Relaxed surfaces of AuGaTe (P-3m1)

Miller indices refer to the conventional cell with roughly a = 4.2 Å, c = 11.8 Å. A slab's termination, or an adsorbate's site, needn't be the most stable one. Unless it was free, the lattice is the bulk crystal's, which may come from another functional.

A (0001) slab (2 Au, 2 Ga and 2 Te atoms), relaxed in r2SCAN:
6
Lattice="4.0573 0 0 -2.0286 3.5137 0 0 0 23.003" pbc="T T F"
Te 0 2.342 7.136
Ga 2.029 1.171 8.399
Au 2.029 1.171 10.792
Au 0 2.342 12.211
Ga 0 2.342 14.604
Te 2.029 1.171 15.867
